Relaxed structures from a DFT study of Ge on Si's site at the Frank partial of interstitial type in Si (Fd-3m)

They can include metastable forms and reference structures, such as a clean host or a free molecule. Learned potentials proposed many of the starting structures, and made any amorphous part.

The defect in the dipole's cell (GeSi623), relaxed in r2SCAN:
624
Lattice="20.0514 -20.3168 -0.0005 20.2121 20.3168 -0.0013 0 0 15.3992" pbc="T T T"
Si 25.357 -12.391 0.02
Si 18.647 -9.759 0.018
Si 14.116 -9.164 0.003
Si 20.896 -9.01 0.039
Si 14.132 -6.772 0.042
Si 25.559 6.786 0.041
Si 18.796 9.022 0.039
Si 25.577 9.179 0.002
Si 21.044 9.771 0.017
Si 14.335 12.402 0.02
Si 25.372 -10.048 0.058
Si 27.656 -9.518 0.103
Si 27.652 -7.136 0.119
Si 20.919 -6.66 0.079
Si 29.917 -6.555 0.131
Si 23.198 -5.972 0.1
Si 16.367 -5.899 0.067
Si 23.239 -3.597 0.14
Si 16.38 -3.518 0.118
Si 11.798 -2.813 0.12
Si 18.658 -2.738 0.128
Si 21.033 2.751 0.128
Ge 27.9 2.814 0.118
Si 23.311 3.532 0.117
Si 16.449 3.605 0.14
Si 23.324 5.913 0.066
Si 16.492 5.981 0.1
Si 9.776 6.563 0.132
Si 18.771 6.67 0.078
Si 12.039 7.145 0.119
Si 12.036 9.528 0.103
Si 14.32 10.059 0.058
Si 29.936 -4.159 0.176
Si 25.525 -2.892 0.168
Si 18.708 -0.366 0.192
Si 20.983 0.378 0.192
Si 14.163 2.896 0.167
Si 9.757 4.166 0.176
Si 25.51 -0.472 0.281
Si 14.173 0.474 0.279
Si 11.913 -0.295 0.424
Si 27.776 0.259 0.431
Si 8.301 -1.339 1.472
Si 31.389 1.352 1.47
Si 6.014 -1.136 1.597
Si 33.677 1.148 1.596
Si 19.749 -19.147 1.749
Si 35.846 -1.944 1.737
Si 33.737 -1.113 1.653
Si 5.955 1.125 1.655
Si 3.846 1.956 1.738
Si 37.815 1.98 1.73
Si 22.09 18.35 1.731
Si 19.943 19.159 1.748
Si 17.563 -15.995 1.835
Si 6.385 -4.768 1.84
Si 8.503 -3.635 1.839
Si 31.199 3.649 1.84
Si 33.314 4.782 1.841
Si 22.13 16.008 1.834
Si 24.118 -16.061 1.869
Si 19.757 -15.203 1.853
Si 26.442 -13.25 1.944
Si 13.082 -13.208 1.867
Si 19.754 -12.872 1.897
Si 15.264 -12.232 1.887
Si 21.988 -12.144 1.919
Si 15.272 -9.874 1.925
Si 10.807 -9.576 1.891
Si 17.5 -9.018 1.946
Si 10.854 -7.197 1.887
Si 33.33 -4.73 1.897
Si 35.625 -4.244 1.868
Si 6.362 4.741 1.897
Si 28.838 7.21 1.886
Si 22.192 9.032 1.945
Si 28.884 9.59 1.89
Si 24.42 9.889 1.924
Si 17.704 12.156 1.918
Si 24.429 12.246 1.886
Si 19.938 12.885 1.896
Si 26.612 13.223 1.865
Si 13.25 13.261 1.944
Si 19.936 15.216 1.853
Si 28.739 -10.438 2.031
Si 22.009 -9.809 1.961
Si 24.284 -9.182 1.986
Si 30.999 -7.49 2.041
Si 24.305 -6.819 2.022
Si 17.516 -6.656 1.988
Si 26.585 -6.201 2.048
Si 12.975 -6.033 1.97
Si 19.779 -5.882 2.007
Si 12.965 -3.595 2.035
Si 19.81 -3.518 2.049
Si 15.225 -2.736 2.05
Si 19.88 3.53 2.049
Si 19.912 5.894 2.007
Si 26.713 6.05 1.973
Si 13.106 6.21 2.047
Si 22.174 6.67 1.987
Si 15.385 6.829 2.021
Si 8.693 7.499 2.041
Si 15.407 9.192 1.985
Si 17.682 9.82 1.96
Si 10.953 10.447 2.031
Si 26.622 -3.794 2.084
Si 28.902 -3.157 2.139
Si 22.098 -2.787 2.068
Si 22.122 -0.41 2.125
Si 17.568 0.422 2.124
Si 24.458 2.749 2.054
Si 17.592 2.799 2.068
Si 10.791 3.158 2.136
Si 26.709 3.618 2.062
Si 13.069 3.802 2.083
Si 15.302 -0.34 2.177
Si 24.388 0.351 2.179
Si 28.817 -0.723 2.433
Si 10.877 0.719 2.424
Si 8.827 -0.069 3.335
Si 30.866 0.08 3.332
Si 5.037 -1.927 3.544
Si 34.655 1.939 3.543
Si 32.538 -1.585 3.574
Si 2.883 -1.158 3.646
Si 36.81 1.171 3.645
Si 7.155 1.596 3.575
Si 20.761 -18.343 3.678
Si 36.845 -1.142 3.661
Si 2.847 1.155 3.662
Si 18.931 18.355 3.678
Si 20.833 -16 3.774
Si 23.049 -15.262 3.796
Si 16.47 -15.228 3.767
Si 16.431 -12.907 3.808
Si 23.078 -12.948 3.841
Si 18.644 -12.099 3.826
Si 11.953 -10.234 3.816
Si 9.705 -6.542 3.802
Si 5.182 -4.216 3.755
Si 9.726 -4.151 3.787
Si 32.247 -3.871 3.818
Si 7.445 3.882 3.819
Si 29.966 4.165 3.784
Si 34.515 4.229 3.756
Si 29.987 6.556 3.801
Si 32.122 7.718 3.794
Si 27.738 10.249 3.816
Si 21.049 12.112 3.825
Si 27.783 12.613 3.795
Si 23.261 12.921 3.807
Si 16.614 12.96 3.84
Si 23.225 15.242 3.765
Si 16.644 15.274 3.796
Si 18.86 16.013 3.773
Si 25.358 -12.391 3.87
Si 25.372 -10.048 3.908
Si 18.648 -9.758 3.868
Si 14.114 -9.166 3.853
Si 20.896 -9.009 3.889
Si 14.132 -6.774 3.892
Si 20.92 -6.658 3.929
Si 23.199 -5.97 3.95
Si 16.366 -5.899 3.917
Si 23.324 5.913 3.916
Si 16.492 5.981 3.949
Si 18.771 6.67 3.928
Si 25.557 6.791 3.893
Si 18.795 9.021 3.888
Si 25.576 9.183 3.853
Si 21.044 9.772 3.867
Si 14.32 10.059 3.908
Si 14.335 12.402 3.87
Si 27.656 -9.518 3.953
Si 27.653 -7.136 3.969
Si 29.917 -6.556 3.982
Si 29.936 -4.16 4.029
Si 23.242 -3.594 3.99
Si 16.38 -3.519 3.968
Si 25.528 -2.885 4.018
Si 11.798 -2.813 3.97
Si 18.658 -2.738 3.978
Si 18.707 -0.366 4.042
Si 20.982 0.378 4.043
Si 21.029 2.751 3.98
Si 27.893 2.826 3.975
Si 14.162 2.896 4.017
Si 23.305 3.532 3.97
Si 16.448 3.605 3.99
Si 9.757 4.166 4.026
Si 9.776 6.563 3.982
Si 12.039 7.145 3.969
Si 12.036 9.528 3.953
Si 25.518 -0.463 4.13
Si 14.173 0.474 4.129
Si 11.913 -0.295 4.274
Si 27.778 0.305 4.275
Si 8.302 -1.339 5.322
Si 31.39 1.351 5.32
Si 6.014 -1.136 5.447
Si 33.678 1.148 5.445
Si 33.737 -1.113 5.504
Si 5.955 1.126 5.505
Si 19.749 -19.147 5.599
Si 35.847 -1.944 5.587
Si 3.846 1.956 5.588
Si 37.815 1.98 5.58
Si 22.089 18.35 5.581
Si 19.943 19.159 5.598
Si 24.119 -16.061 5.718
Si 17.564 -15.995 5.686
Si 19.758 -15.203 5.704
Si 13.08 -13.209 5.716
Si 19.754 -12.872 5.747
Si 15.263 -12.232 5.737
Si 10.807 -9.576 5.74
Si 10.854 -7.197 5.737
Si 6.385 -4.768 5.69
Si 33.33 -4.73 5.747
Si 35.625 -4.244 5.718
Si 8.503 -3.635 5.689
Si 31.189 3.648 5.686
Si 6.362 4.741 5.747
Si 33.307 4.781 5.688
Si 28.838 7.21 5.735
Si 28.884 9.59 5.739
Si 24.428 12.248 5.736
Si 19.938 12.885 5.746
Si 26.612 13.223 5.715
Si 19.936 15.216 5.702
Si 22.13 16.008 5.684
Si 26.442 -13.25 5.794
Si 21.989 -12.143 5.769
Si 15.271 -9.875 5.775
Si 22.009 -9.808 5.811
Si 24.285 -9.181 5.835
Si 17.5 -9.018 5.796
Si 17.516 -6.657 5.838
Si 12.975 -6.033 5.82
Si 26.716 6.047 5.819
Si 22.174 6.67 5.837
Si 22.191 9.032 5.796
Si 15.407 9.192 5.835
Si 17.682 9.82 5.81
Si 24.419 9.891 5.775
Si 17.704 12.156 5.768
Si 13.251 13.261 5.794
Si 28.739 -10.438 5.881
Si 30.999 -7.49 5.892
Si 24.306 -6.817 5.871
Si 26.586 -6.199 5.897
Si 19.779 -5.882 5.857
Si 26.623 -3.791 5.933
Si 12.965 -3.596 5.885
Si 19.811 -3.518 5.899
Si 22.098 -2.787 5.918
Si 15.225 -2.736 5.899
Si 24.465 2.749 5.899
Si 17.59 2.799 5.918
Si 19.877 3.53 5.9
Si 26.726 3.608 5.887
Si 13.068 3.802 5.933
Si 19.912 5.894 5.857
Si 13.105 6.21 5.897
Si 15.385 6.829 5.871
Si 8.693 7.499 5.891
Si 10.954 10.447 5.881
Si 28.901 -3.147 5.986
Si 22.122 -0.41 5.975
Si 15.301 -0.341 6.027
Si 17.567 0.422 5.974
Si 24.389 0.353 6.027
Si 10.79 3.158 5.986
Si 28.814 -0.707 6.276
Si 10.877 0.719 6.274
Si 8.827 -0.069 7.184
Si 30.865 0.082 7.183
Si 5.037 -1.926 7.394
Si 32.537 -1.584 7.423
Si 7.155 1.596 7.425
Si 34.655 1.939 7.393
Si 20.761 -18.342 7.528
Si 2.883 -1.158 7.496
Si 36.845 -1.142 7.511
Si 2.847 1.155 7.512
Si 36.809 1.171 7.494
Si 18.931 18.355 7.528
Si 20.834 -16 7.623
Si 23.05 -15.262 7.646
Si 16.467 -15.229 7.615
Si 5.181 -4.215 7.605
Si 9.726 -4.151 7.637
Si 29.966 4.164 7.634
Si 34.511 4.229 7.603
Si 32.121 7.718 7.644
Si 27.783 12.613 7.644
Si 23.225 15.243 7.615
Si 16.644 15.274 7.646
Si 18.86 16.013 7.623
Si 16.43 -12.907 7.657
Si 23.079 -12.948 7.691
Si 25.358 -12.39 7.72
Si 18.643 -12.099 7.675
Si 11.953 -10.234 7.666
Si 18.648 -9.758 7.717
Si 14.114 -9.166 7.702
Si 20.896 -9.009 7.739
Si 14.132 -6.774 7.742
Si 9.705 -6.542 7.652
Si 32.247 -3.87 7.668
Si 7.445 3.882 7.669
Si 29.986 6.555 7.65
Si 25.559 6.788 7.74
Si 18.795 9.022 7.738
Si 25.577 9.181 7.701
Si 21.043 9.772 7.717
Si 27.738 10.248 7.665
Si 21.049 12.113 7.675
Si 14.335 12.402 7.72
Si 23.261 12.922 7.656
Si 16.614 12.96 7.69
Si 25.372 -10.047 7.758
Si 27.656 -9.517 7.802
Si 27.653 -7.135 7.819
Si 20.92 -6.658 7.779
Si 29.917 -6.553 7.831
Si 23.199 -5.969 7.8
Si 16.366 -5.899 7.766
Si 23.242 -3.593 7.84
Si 16.38 -3.519 7.817
Si 11.798 -2.813 7.819
Si 18.658 -2.738 7.828
Si 21.032 2.751 7.828
Si 27.894 2.826 7.818
Si 23.31 3.532 7.817
Si 16.447 3.605 7.839
Si 23.325 5.913 7.765
Si 16.491 5.981 7.799
Si 9.776 6.563 7.831
Si 18.77 6.671 7.778
Si 12.039 7.145 7.819
Si 12.036 9.527 7.802
Si 14.32 10.059 7.758
Si 29.935 -4.155 7.876
Si 25.528 -2.884 7.867
Si 18.707 -0.366 7.892
Si 20.982 0.378 7.892
Si 14.162 2.896 7.867
Si 9.757 4.166 7.876
Si 25.518 -0.462 7.979
Si 14.172 0.474 7.979
Si 11.913 -0.295 8.124
Si 27.778 0.307 8.126
Si 8.301 -1.339 9.172
Si 31.391 1.352 9.171
Si 6.014 -1.136 9.297
Si 33.678 1.148 9.296
Si 19.749 -19.146 9.448
Si 35.846 -1.944 9.437
Si 33.737 -1.113 9.353
Si 5.955 1.126 9.355
Si 3.846 1.957 9.438
Si 37.815 1.98 9.43
Si 22.09 18.35 9.431
Si 19.943 19.159 9.448
Si 17.564 -15.995 9.533
Si 6.385 -4.768 9.539
Si 8.503 -3.635 9.539
Si 31.189 3.649 9.536
Si 33.308 4.782 9.537
Si 22.13 16.009 9.534
Si 24.119 -16.06 9.568
Si 19.758 -15.203 9.552
Si 26.442 -13.25 9.644
Si 13.08 -13.209 9.565
Si 19.755 -12.872 9.596
Si 15.263 -12.232 9.586
Si 21.989 -12.143 9.618
Si 15.271 -9.875 9.624
Si 10.807 -9.576 9.59
Si 17.5 -9.018 9.646
Si 10.854 -7.197 9.586
Si 33.33 -4.729 9.596
Si 35.625 -4.244 9.567
Si 6.363 4.741 9.597
Si 28.838 7.211 9.585
Si 22.191 9.032 9.645
Si 28.884 9.59 9.588
Si 24.419 9.891 9.622
Si 17.704 12.156 9.618
Si 24.428 12.248 9.585
Si 19.938 12.885 9.596
Si 26.612 13.224 9.564
Si 13.25 13.261 9.644
Si 19.936 15.216 9.552
Si 28.739 -10.437 9.73
Si 22.009 -9.808 9.66
Si 24.285 -9.181 9.685
Si 30.999 -7.49 9.74
Si 24.306 -6.817 9.721
Si 17.516 -6.657 9.687
Si 26.586 -6.199 9.747
Si 12.975 -6.033 9.67
Si 19.779 -5.882 9.707
Si 12.965 -3.596 9.734
Si 19.811 -3.518 9.749
Si 15.225 -2.736 9.749
Si 24.465 2.749 9.748
Si 19.877 3.53 9.747
Si 26.726 3.609 9.73
Si 19.912 5.894 9.706
Si 26.716 6.047 9.668
Si 13.105 6.21 9.747
Si 22.174 6.67 9.686
Si 15.385 6.829 9.721
Si 8.693 7.5 9.741
Si 15.407 9.192 9.685
Si 17.682 9.82 9.66
Si 10.953 10.447 9.73
Si 26.623 -3.791 9.782
Si 28.901 -3.147 9.836
Si 22.099 -2.787 9.768
Si 22.123 -0.41 9.824
Si 17.567 0.422 9.824
Si 17.59 2.799 9.767
Si 10.79 3.158 9.836
Si 13.068 3.802 9.783
Si 15.302 -0.341 9.876
Si 24.389 0.353 9.876
Si 28.814 -0.707 10.126
Si 10.877 0.719 10.124
Si 8.827 -0.069 11.034
Si 30.865 0.083 11.034
Si 5.037 -1.927 11.244
Si 34.656 1.94 11.242
Si 32.536 -1.584 11.273
Si 2.883 -1.158 11.346
Si 36.81 1.171 11.344
Si 7.155 1.596 11.275
Si 20.761 -18.342 11.378
Si 36.845 -1.142 11.361
Si 2.847 1.155 11.362
Si 18.931 18.355 11.377
Si 20.833 -16 11.473
Si 23.049 -15.262 11.496
Si 16.47 -15.228 11.464
Si 16.431 -12.906 11.507
Si 23.078 -12.948 11.54
Si 18.644 -12.099 11.525
Si 11.954 -10.234 11.516
Si 9.705 -6.542 11.501
Si 5.182 -4.216 11.455
Si 9.726 -4.151 11.487
Si 32.247 -3.87 11.517
Si 7.445 3.882 11.519
Si 29.967 4.166 11.484
Si 34.516 4.23 11.45
Si 29.987 6.557 11.499
Si 32.122 7.719 11.493
Si 25.576 9.183 11.549
Si 27.738 10.249 11.514
Si 21.049 12.112 11.524
Si 27.783 12.614 11.493
Si 23.261 12.921 11.506
Si 16.614 12.96 11.54
Si 23.225 15.242 11.464
Si 16.643 15.274 11.495
Si 18.86 16.013 11.473
Si 25.357 -12.391 11.57
Si 25.372 -10.047 11.608
Si 18.648 -9.758 11.567
Si 14.114 -9.166 11.552
Si 20.896 -9.009 11.588
Si 14.132 -6.773 11.591
Si 20.92 -6.658 11.628
Si 23.199 -5.97 11.649
Si 16.366 -5.899 11.616
Si 23.324 5.913 11.615
Si 16.492 5.981 11.649
Si 18.771 6.67 11.628
Si 25.557 6.792 11.587
Si 18.795 9.022 11.588
Si 21.044 9.772 11.567
Si 14.32 10.059 11.608
Si 14.335 12.402 11.569
Si 27.656 -9.518 11.652
Si 27.653 -7.135 11.668
Si 29.917 -6.555 11.68
Si 29.936 -4.159 11.724
Si 23.242 -3.594 11.689
Si 16.38 -3.519 11.667
Si 25.529 -2.885 11.717
Si 11.798 -2.813 11.669
Si 18.658 -2.738 11.678
Si 18.707 -0.366 11.741
Si 20.982 0.378 11.741
Si 21.029 2.751 11.676
Si 27.894 2.826 11.661
Si 14.162 2.896 11.717
Si 23.306 3.532 11.664
Si 16.448 3.605 11.689
Si 9.757 4.166 11.726
Si 9.776 6.564 11.681
Si 12.039 7.146 11.669
Si 12.036 9.528 11.652
Si 25.518 -0.463 11.828
Si 14.173 0.474 11.829
Si 11.913 -0.295 11.974
Si 27.777 0.306 11.976
Si 8.301 -1.339 13.022
Si 31.391 1.353 13.021
Si 6.014 -1.136 13.146
Si 33.679 1.148 13.145
Si 33.737 -1.113 13.203
Si 5.955 1.126 13.205
Si 19.749 -19.147 13.298
Si 35.846 -1.944 13.286
Si 3.845 1.957 13.288
Si 37.815 1.98 13.28
Si 22.089 18.35 13.28
Si 19.943 19.159 13.298
Si 24.119 -16.06 13.418
Si 17.563 -15.995 13.384
Si 19.757 -15.203 13.403
Si 13.082 -13.207 13.414
Si 19.754 -12.872 13.446
Si 15.265 -12.231 13.436
Si 10.807 -9.575 13.44
Si 10.854 -7.196 13.436
Si 6.385 -4.768 13.389
Si 33.33 -4.729 13.446
Si 35.625 -4.244 13.417
Si 8.503 -3.635 13.389
Si 31.2 3.651 13.38
Si 6.362 4.741 13.447
Si 33.315 4.784 13.384
Si 28.838 7.212 13.434
Si 28.884 9.591 13.438
Si 24.429 12.246 13.435
Si 19.938 12.885 13.446
Si 26.612 13.223 13.414
Si 19.936 15.216 13.402
Si 22.13 16.008 13.384
Si 26.442 -13.25 13.494
Si 21.988 -12.144 13.468
Si 15.272 -9.874 13.474
Si 22.009 -9.808 13.51
Si 24.284 -9.181 13.535
Si 17.5 -9.018 13.495
Si 17.516 -6.656 13.537
Si 12.975 -6.032 13.52
Si 26.713 6.052 13.514
Si 22.174 6.67 13.536
Si 22.192 9.032 13.495
Si 15.407 9.192 13.535
Si 17.682 9.82 13.51
Si 24.42 9.889 13.473
Si 17.704 12.156 13.468
Si 13.25 13.261 13.494
Si 28.739 -10.438 13.58
Si 30.999 -7.49 13.59
Si 24.306 -6.818 13.571
Si 26.586 -6.2 13.596
Si 19.779 -5.882 13.556
Si 26.623 -3.793 13.632
Si 12.965 -3.595 13.584
Si 19.81 -3.518 13.599
Si 22.098 -2.787 13.617
Si 15.225 -2.736 13.599
Si 24.459 2.749 13.594
Si 17.592 2.799 13.617
Si 19.879 3.53 13.598
Si 26.71 3.619 13.554
Si 13.069 3.802 13.632
Si 19.912 5.894 13.556
Si 13.106 6.21 13.597
Si 15.385 6.829 13.571
Si 8.693 7.499 13.591
Si 10.953 10.447 13.581
Si 28.904 -3.153 13.683
Si 22.123 -0.41 13.674
Si 15.302 -0.34 13.726
Si 17.568 0.422 13.674
Si 24.389 0.352 13.726
Si 10.791 3.158 13.685
Si 28.817 -0.719 13.971
Si 10.877 0.719 13.974
Si 8.827 -0.069 14.884
Si 30.864 0.082 14.882
Si 5.037 -1.927 15.093
Si 32.536 -1.584 15.123
Si 7.155 1.596 15.124
Si 34.655 1.94 15.093
Si 20.761 -18.342 15.228
Si 2.883 -1.158 15.196
Si 36.845 -1.142 15.21
Si 2.847 1.155 15.212
Si 36.809 1.171 15.194
Si 18.931 18.355 15.227
Si 20.833 -16 15.323
Si 23.049 -15.262 15.346
Si 16.469 -15.228 15.315
Si 5.181 -4.216 15.305
Si 9.726 -4.151 15.337
Si 30.002 4.184 15.332
Si 34.513 4.229 15.303
Si 29.993 6.567 15.349
Si 32.126 7.724 15.343
Si 27.783 12.612 15.344
Si 23.225 15.242 15.314
Si 16.643 15.274 15.345
Si 18.86 16.013 15.323
Si 16.431 -12.907 15.357
Si 23.078 -12.948 15.39
Si 18.643 -12.099 15.375
Si 11.955 -10.23 15.366
Si 9.705 -6.542 15.351
Si 32.248 -3.87 15.368
Si 7.445 3.882 15.368
Si 27.738 10.248 15.364
Si 21.049 12.112 15.374
Si 23.262 12.92 15.356
Si 16.614 12.96 15.39
